Relaxed structures from a DFT study of an O vacancy in a stack of amorphous Al2O3 between TiN(001) electrodes

They can include metastable forms and reference structures, such as a clean host or a free molecule. Learned potentials proposed many of the starting structures, and made any amorphous part.

A periodic cell (Al68N65O101Ti65), relaxed in HSE06:
299
Lattice="10.79 0 0 0 10.79 0 0.0712 -0.8978 25.9764" pbc="T T T"
Ti 6.317 2.337 0.012
Ti 3.856 3.931 0.017
Ti 7.806 4.772 0.031
N 0.843 7.703 0.027
N 9.11 9.348 0.04
N 6.682 0.21 0.063
Ti 8.681 0.595 0.087
Ti 2.066 1.421 0.116
N 8.303 2.709 0.054
Ti 10.27 3.104 0.066
Ti 1.23 5.71 0.07
Ti 5.499 6.434 0.09
N 7.482 6.902 0.102
Ti 9.555 7.343 0.065
Ti 2.859 8.178 0.119
Ti 0.332 9.689 0.135
Ti 4.663 10.66 0.121
Ti 7.147 8.949 0.167
Ti 3.332 6.051 2.015
Ti 0.032 1.111 2.122
N 2.078 1.477 2.123
Ti 4.12 1.89 2.051
N 6.232 2.308 2.092
Ti 8.345 2.715 2.144
N 10.375 3.144 2.099
Ti 1.628 3.568 2.071
N 3.743 3.975 2.057
Ti 5.832 4.406 2.121
N 7.891 4.791 2.126
Ti 9.963 5.177 2.112
N 1.253 5.633 2.096
N 5.412 6.46 2.128
N 9.555 7.277 2.142
Ti 0.857 7.67 2.131
N 2.914 8.112 2.138
Ti 5.006 8.535 2.132
Ti 2.527 10.174 2.076
N 4.568 10.613 2.131
Ti 6.629 0.22 2.161
N 8.732 0.649 2.152
Ti 7.469 6.886 2.163
N 7.065 8.95 2.151
Ti 9.127 9.352 2.188
N 0.433 9.77 2.156
Ti 4.549 -0.142 4.197
N 10.787 1.067 4.222
Ti 2.064 1.445 4.185
N 4.153 1.896 4.206
Ti 6.258 2.333 4.232
N 8.31 2.718 4.22
Ti 10.346 3.15 4.174
N 1.663 3.554 4.197
Ti 3.778 3.944 4.195
N 5.809 4.381 4.208
Ti 7.85 4.777 4.239
N 9.965 5.21 4.201
Ti 1.291 5.663 4.204
N 3.327 6.041 4.2
Ti 5.364 6.427 4.202
N 7.476 6.875 4.246
N 0.829 7.696 4.249
Ti 2.892 8.148 4.206
N 4.989 8.537 4.197
Ti 0.443 9.752 4.232
N 2.499 10.201 4.203
N 6.649 0.233 4.25
Ti 8.736 0.657 4.265
Ti 9.569 7.281 4.269
Ti 7.06 8.947 4.263
N 9.128 9.365 4.285
N 4.562 -0.176 6.301
Ti 6.645 0.176 6.343
Ti 10.794 1.074 6.327
N 2.075 1.479 6.281
Ti 4.129 1.945 6.335
N 6.222 2.312 6.291
Ti 8.296 2.715 6.33
N 10.379 3.147 6.338
Ti 1.681 3.564 6.308
N 3.73 3.969 6.263
Ti 5.755 4.399 6.284
N 7.885 4.808 6.317
Ti 10.018 5.231 6.297
N 1.244 5.631 6.295
N 5.383 6.455 6.302
N 9.563 7.283 6.344
N 2.899 8.108 6.324
Ti 4.99 8.516 6.292
N 7.053 8.937 6.33
N 0.411 9.78 6.328
Ti 2.49 10.21 6.343
N 8.718 0.65 6.355
Ti 3.288 5.983 6.373
Ti 7.491 6.921 6.363
Ti 0.821 7.692 6.374
Ti 9.114 9.355 6.355
Ti 4.45 -0.247 8.323
Ti 1.983 1.386 8.307
Ti 6.315 2.392 8.297
Ti 3.809 3.948 8.297
Ti 7.885 4.732 8.323
Ti 1.23 5.675 8.326
Ti 5.389 6.444 8.318
Ti 9.539 7.211 8.349
Ti 6.95 8.948 8.344
Ti 8.815 0.739 8.378
Ti 10.263 3.219 8.412
N 5.812 4.38 8.407
N 9.953 5.239 8.386
Ti 2.943 8.211 8.385
N 4.98 8.531 8.416
Ti 0.491 9.751 8.357
N 6.631 0.233 8.513
N 10.79 1.069 8.468
N 4.145 1.893 8.478
N 8.317 2.724 8.501
N 1.641 3.581 8.463
N 2.464 10.203 8.492
N 3.357 6.033 8.564
N 7.453 6.869 8.585
N 0.811 7.679 8.623
N 9.132 9.347 8.555
O 4.652 -0.06 10.439
Al 6.568 0.357 10.397
O 2.182 1.604 10.419
Al 4.122 1.903 10.405
Al 1.629 3.499 10.398
O 3.513 3.889 10.404
O 6.088 2.235 10.455
O 10.596 3.583 10.474
Al 3.522 5.875 10.483
Al 7.196 6.818 10.492
O 2.812 8.12 10.524
O 7.22 8.806 10.49
Al 9.13 9.314 10.547
O 8.511 0.346 10.566
O 7.856 4.998 10.601
O 5.393 6.411 10.602
O 0.29 9.614 10.571
O 1.559 5.811 10.726
Al 0.913 7.772 10.683
O 9.687 7.495 10.847
Al 1.218 0.241 11.156
Al 6.823 3.643 11.317
Al 9.363 4.351 11.434
Al 3.773 9.381 11.354
O 8.353 2.895 11.915
O 10.718 1.136 12.006
Al 8.906 1.19 12.1
O 6.627 0.057 12.17
O 4.329 1.899 12.209
O 1.661 3.429 12.209
O 2.47 10.304 12.193
O 3.56 6.011 12.295
O 7.273 7.102 12.348
Al 6.866 9.007 12.322
O 5.059 8.604 12.396
Al 1.813 5.884 12.546
Al 5.329 6.457 12.518
O 8.74 9.175 12.511
O 5.951 4.594 12.561
Al 9.196 7.273 12.723
O 0.95 7.51 12.657
O 9.748 5.452 12.821
Al 3.092 2.773 12.987
Al 0.586 2.289 13.121
Al 5.525 0.961 13.189
O 8.885 0.651 13.825
O 2.037 1.598 13.821
O 6.373 2.186 14.027
O 1.462 5.025 14.019
Al 2.672 -0.17 14.074
O 4.493 -0.099 14.078
Al 5.686 3.729 14.069
O 10.115 2.951 14.152
O 3.891 3.648 14.269
O 5.184 6.985 14.278
Al 1.305 8.284 14.256
O 2.97 8.769 14.29
Al 8.626 9.692 14.328
Al 4.764 8.807 14.364
Al 10.589 4.67 14.495
O 6.817 9.416 14.467
O 9.35 7.983 14.55
O 0.806 9.982 14.662
Al 9.107 1.664 15.277
O 6.243 4.756 15.403
Al 2.614 4.09 15.472
O 9.398 5.471 15.565
O 0.911 7.178 15.565
Al 4.931 5.997 15.668
O 3.208 5.664 15.932
O 2.697 0.471 15.952
O 0.917 3.937 16.029
O 8.432 -0.122 16.111
Al 9.992 7.154 16.102
Al 0.988 0.089 16.151
Al 7.915 4.723 16.201
O 4.947 9.019 16.216
Al 6.443 10.057 16.226
O 8.108 2.878 16.276
O 10.588 1.429 16.363
O 5.8 1.005 16.611
Al 4.017 1.318 16.754
O 3.469 3.042 16.86
Al 1.888 6.288 16.98
O 9.884 8.594 17.245
Al 0.363 2.878 17.279
O 5.116 6.491 17.321
Al 6.819 2.233 17.406
O 7.7 5.662 17.607
O 2.499 7.853 17.662
Al 4.304 8.095 17.683
O 1.073 -0.59 17.802
O 0.235 6.552 17.782
O 7.085 9.497 17.848
Al 8.797 9.886 17.757
Al 0.768 8.396 18.129
O 6.013 3.602 18.19
O 1.943 4.924 18.282
Al 6.146 5.43 18.286
O 3.828 0.763 18.405
O 1.529 2.191 18.417
O 10.077 3.755 18.399
Al 2.87 3.451 18.581
Al 2.092 0.541 18.685
O 7.899 1.468 18.688
Al 0.24 5.271 19.092
Al 6.135 8.772 19.245
Al 8.906 2.812 19.346
O 9.262 9.962 19.52
O 5.441 5.417 19.909
O 0.453 8.335 19.887
O 9.645 6.15 20.036
Al 6.988 0.623 20.136
O 5.766 1.812 20.134
O 3.752 3.262 20.112
O 5.696 -0.583 20.183
Al 4.33 0.677 20.22
Al 5.768 3.584 20.16
O 7.785 3.843 20.195
O 7.475 7.992 20.169
Al 9.394 8.004 20.228
O 2.482 0.218 20.296
O 10.002 1.927 20.422
O 2.902 6.962 20.45
O 0.93 4.469 20.633
Al 9.646 0.224 20.939
Al 4.35 6.28 21.029
Al 8.682 5.097 21.083
Al 1.762 8.057 21.096
Al 0.205 3.014 21.455
O 7.971 0.323 21.564
Al 7.218 7.657 21.944
Al 2.019 0.369 21.994
O 3.98 1.093 22.014
Al 3.789 3.033 21.997
O 5.558 3.681 21.99
O 5.319 7.391 22.008
O 9.157 8.149 21.994
O 0.159 0.082 22.055
O 1.743 2.342 22.053
O 9.743 4.105 22.118
Al 1.524 5.329 22.086
O 7.499 5.871 22.097
O 2.344 9.329 22.138
O 0.89 6.947 22.21
O 3.323 5.077 22.264
Al 6.62 4.622 23.091
Al 10.372 7.657 23.199
Al 7.402 -0.209 23.27
O 6.805 8.84 23.281
O 1.102 4.437 23.635
Al 5.068 8.158 23.675
Al 4.436 0.867 23.805
O 3.564 2.748 23.826
Al 10.711 0.162 23.909
O 1.98 0.418 23.882
O 6.217 0.964 23.856
Al 1.653 2.608 23.949
Al 9.783 4.452 23.904
O 3.289 7.38 23.918
Al 2.448 9.186 23.925
O 4.279 9.775 23.929
O 8.955 -0.206 24.041
O 10.68 2.071 23.961
O 7.986 4.014 24.019
Al 3.708 5.609 23.968
O 5.457 5.566 24.001
O 9.726 6.267 24.022
O 0.502 8.977 24.02
N 4.236 0.978 25.828
N 3.382 5.163 25.76
N 5.162 7.72 25.789
N 10.855 0.153 25.946
N 1.751 2.641 25.894
N 5.893 3.478 25.95
N 10.044 4.286 25.857
N 2.537 9.288 25.909

A periodic cell (Al68N65O101Ti65), relaxed in HSE06:
299
Lattice="10.79 0 0 0 10.79 0 0.0712 -0.8978 25.9764" pbc="T T T"
Ti 6.307 2.342 0.016
Ti 3.846 3.946 0.005
Ti 7.789 4.781 0.026
N 0.832 7.706 0.02
N 9.107 9.356 0.049
N 6.676 0.22 0.067
Ti 8.678 0.605 0.095
Ti 2.059 1.423 0.124
N 8.29 2.719 0.051
Ti 10.253 3.108 0.064
Ti 1.22 5.715 0.058
Ti 5.477 6.465 0.088
N 7.469 6.918 0.11
Ti 9.546 7.348 0.071
Ti 2.851 8.176 0.115
Ti 0.329 9.692 0.141
Ti 4.656 10.66 0.123
Ti 7.141 8.968 0.163
Ti 3.326 6.051 1.998
Ti 0.027 1.111 2.128
N 2.071 1.484 2.128
Ti 4.112 1.901 2.062
N 6.223 2.317 2.095
Ti 8.335 2.723 2.144
N 10.367 3.149 2.1
Ti 1.623 3.567 2.069
N 3.734 3.981 2.054
Ti 5.822 4.412 2.115
N 7.881 4.799 2.123
Ti 9.949 5.187 2.11
N 1.244 5.636 2.088
N 5.403 6.468 2.125
N 9.547 7.284 2.144
Ti 0.848 7.68 2.129
N 2.908 8.121 2.132
Ti 5.001 8.546 2.13
Ti 2.52 10.191 2.077
N 4.561 10.623 2.133
Ti 6.62 0.232 2.164
N 8.725 0.656 2.157
Ti 7.461 6.892 2.162
N 7.057 8.96 2.151
Ti 9.12 9.358 2.191
N 0.427 9.775 2.16
Ti 4.542 -0.144 4.199
N 10.782 1.072 4.225
Ti 2.059 1.454 4.186
N 4.148 1.902 4.207
Ti 6.254 2.339 4.23
N 8.304 2.725 4.221
Ti 10.337 3.159 4.18
N 1.658 3.56 4.197
Ti 3.771 3.955 4.195
N 5.802 4.389 4.205
Ti 7.842 4.78 4.239
N 9.96 5.216 4.201
Ti 1.288 5.668 4.206
N 3.321 6.045 4.197
Ti 5.355 6.438 4.202
N 7.469 6.881 4.244
N 0.824 7.699 4.247
Ti 2.886 8.148 4.206
N 4.984 8.542 4.198
Ti 0.439 9.755 4.234
N 2.494 10.205 4.205
N 6.644 0.238 4.253
Ti 8.73 0.666 4.267
Ti 9.565 7.282 4.268
Ti 7.055 8.954 4.268
N 9.123 9.369 4.286
N 4.558 -0.173 6.303
Ti 6.642 0.181 6.343
Ti 10.791 1.079 6.326
N 2.072 1.483 6.283
Ti 4.127 1.947 6.331
N 6.218 2.314 6.29
Ti 8.293 2.716 6.332
N 10.377 3.15 6.337
Ti 1.678 3.57 6.309
N 3.726 3.973 6.263
Ti 5.752 4.4 6.284
N 7.882 4.811 6.315
Ti 10.015 5.233 6.295
N 1.242 5.634 6.292
N 5.378 6.459 6.298
N 9.56 7.286 6.342
N 2.896 8.111 6.322
Ti 4.986 8.52 6.29
N 7.05 8.942 6.33
N 0.409 9.782 6.329
Ti 2.486 10.213 6.348
N 8.716 0.654 6.355
Ti 3.285 5.989 6.373
Ti 7.487 6.925 6.361
Ti 0.818 7.692 6.372
Ti 9.111 9.361 6.354
Ti 4.448 -0.244 8.323
Ti 1.983 1.387 8.308
Ti 6.314 2.396 8.296
Ti 3.808 3.951 8.296
Ti 7.884 4.733 8.319
Ti 1.228 5.675 8.321
Ti 5.388 6.444 8.313
Ti 9.54 7.212 8.344
Ti 6.948 8.948 8.341
Ti 8.813 0.741 8.376
Ti 10.262 3.218 8.408
N 5.811 4.383 8.41
N 9.952 5.24 8.387
Ti 2.943 8.215 8.382
N 4.979 8.533 8.417
Ti 0.49 9.756 8.355
N 6.631 0.234 8.515
N 10.789 1.071 8.47
N 4.145 1.896 8.48
N 8.315 2.726 8.503
N 1.642 3.582 8.466
N 2.463 10.205 8.498
N 3.355 6.034 8.565
N 7.453 6.869 8.582
N 0.809 7.681 8.625
N 9.133 9.347 8.557
O 4.654 -0.057 10.443
Al 6.569 0.364 10.396
O 2.185 1.606 10.427
Al 4.122 1.907 10.406
Al 1.631 3.5 10.397
O 3.513 3.89 10.411
O 6.089 2.235 10.458
O 10.6 3.578 10.477
Al 3.523 5.882 10.482
Al 7.198 6.813 10.484
O 2.816 8.117 10.527
O 7.225 8.799 10.484
Al 9.135 9.313 10.54
O 8.512 0.343 10.572
O 7.862 4.998 10.602
O 5.395 6.413 10.603
O 0.292 9.612 10.576
O 1.561 5.818 10.733
Al 0.916 7.771 10.679
O 9.692 7.497 10.859
Al 1.224 0.236 11.155
Al 6.829 3.644 11.309
Al 9.368 4.349 11.43
Al 3.776 9.381 11.351
O 8.357 2.894 11.919
O 10.723 1.128 12.011
Al 8.911 1.189 12.103
O 6.627 0.051 12.171
O 4.333 1.902 12.213
O 1.66 3.435 12.213
O 2.476 10.301 12.2
O 3.568 6.014 12.298
O 7.273 7.098 12.346
Al 6.865 9 12.295
O 5.063 8.606 12.397
Al 1.821 5.891 12.548
Al 5.336 6.46 12.514
O 8.727 9.17 12.52
O 5.957 4.592 12.557
Al 9.197 7.272 12.721
O 0.961 7.514 12.668
O 9.761 5.449 12.818
Al 3.097 2.784 12.984
Al 0.596 2.284 13.117
Al 5.527 0.959 13.188
O 8.886 0.642 13.831
O 2.05 1.602 13.821
O 6.378 2.178 14.032
O 1.482 5.035 14.027
Al 2.682 -0.166 14.076
O 4.503 -0.098 14.09
Al 5.693 3.721 14.059
O 10.129 2.946 14.152
O 3.9 3.656 14.27
O 5.193 6.995 14.28
Al 1.322 8.287 14.262
O 2.988 8.772 14.31
Al 8.613 9.683 14.328
Al 4.782 8.818 14.373
Al 10.606 4.668 14.477
O 6.803 9.415 14.5
O 9.346 7.983 14.557
O 0.821 9.985 14.663
Al 9.119 1.658 15.276
O 6.259 4.752 15.389
Al 2.623 4.092 15.476
O 9.424 5.47 15.542
Al 4.943 5.986 15.648
O 0.923 7.188 15.578
O 2.706 0.481 15.954
O 0.928 3.941 16.033
O 3.225 5.664 15.952
O 8.422 -0.116 16.128
Al 9.997 7.153 16.103
Al 1 0.09 16.153
Al 7.946 4.714 16.16
Al 6.452 10.072 16.233
O 8.121 2.874 16.265
O 4.941 9.041 16.267
O 10.596 1.425 16.365
O 5.805 1.007 16.619
Al 4.021 1.331 16.759
O 3.472 3.053 16.864
Al 1.883 6.279 16.983
O 9.896 8.598 17.245
Al 0.364 2.882 17.279
O 5.175 6.513 17.29
Al 6.828 2.238 17.398
O 7.756 5.668 17.558
O 2.522 7.841 17.672
Al 4.307 8.058 17.655
O 1.095 -0.597 17.799
O 0.24 6.556 17.789
O 7.09 9.452 17.836
Al 8.805 9.881 17.761
Al 0.778 8.395 18.133
O 6.019 3.61 18.16
Al 6.21 5.409 18.222
O 1.942 4.933 18.294
O 3.829 0.782 18.41
O 1.529 2.199 18.416
O 10.076 3.757 18.397
Al 2.869 3.463 18.589
Al 2.092 0.551 18.687
O 7.889 1.479 18.694
Al 0.241 5.269 19.107
Al 8.896 2.828 19.348
Al 6.221 8.803 19.279
O 9.287 9.969 19.511
O 5.51 5.486 19.834
O 0.476 8.329 19.893
O 9.651 6.16 20.039
O 5.696 -0.534 20.119
O 3.76 3.292 20.111
Al 4.317 0.748 20.23
Al 6.978 0.684 20.16
O 5.764 1.868 20.159
Al 5.727 3.643 20.182
O 7.771 3.875 20.172
O 7.539 8.025 20.181
Al 9.439 8.01 20.235
O 2.476 0.243 20.297
O 9.975 1.926 20.426
O 2.929 6.993 20.446
Al 4.601 6.825 20.542
O 0.899 4.46 20.651
Al 9.638 0.221 20.944
Al 8.671 5.112 21.076
Al 1.769 8.045 21.125
Al 0.168 3.006 21.472
O 7.958 0.307 21.57
O 5.389 7.567 21.908
Al 2.016 0.384 21.997
O 3.967 1.118 22.011
Al 3.758 3.125 22.043
O 5.545 3.735 22.006
Al 7.295 7.711 21.974
O 9.194 8.175 22.001
O 0.153 0.076 22.054
O 1.705 2.339 22.077
O 9.695 4.097 22.115
Al 1.475 5.274 22.148
O 7.505 5.918 22.083
O 2.346 9.339 22.135
O 0.901 6.926 22.226
O 3.171 4.896 22.429
Al 6.604 4.695 23.083
Al 10.391 7.657 23.217
Al 7.399 -0.199 23.302
O 6.848 8.829 23.354
O 0.947 4.401 23.68
Al 5.082 8.163 23.657
Al 4.425 0.895 23.803
Al 10.713 0.144 23.914
O 1.97 0.403 23.889
O 6.211 0.977 23.859
O 3.557 2.677 23.862
Al 9.766 4.47 23.907
Al 3.719 5.654 23.925
O 3.311 7.418 23.89
Al 2.464 9.207 23.926
O 4.296 9.791 23.929
O 10.659 2.03 23.979
Al 1.621 2.59 23.964
O 7.958 4.058 24.02
O 5.473 5.715 23.963
O 9.7 6.286 24.024
O 0.508 8.982 24.025
O 8.957 -0.208 24.051
N 3.377 5.176 25.725
N 5.147 7.729 25.821
N 4.23 0.982 25.851
N 1.733 2.644 25.901
N 5.876 3.497 25.935
N 10.018 4.293 25.876
N 2.537 9.291 25.912
N 10.85 0.151 25.962
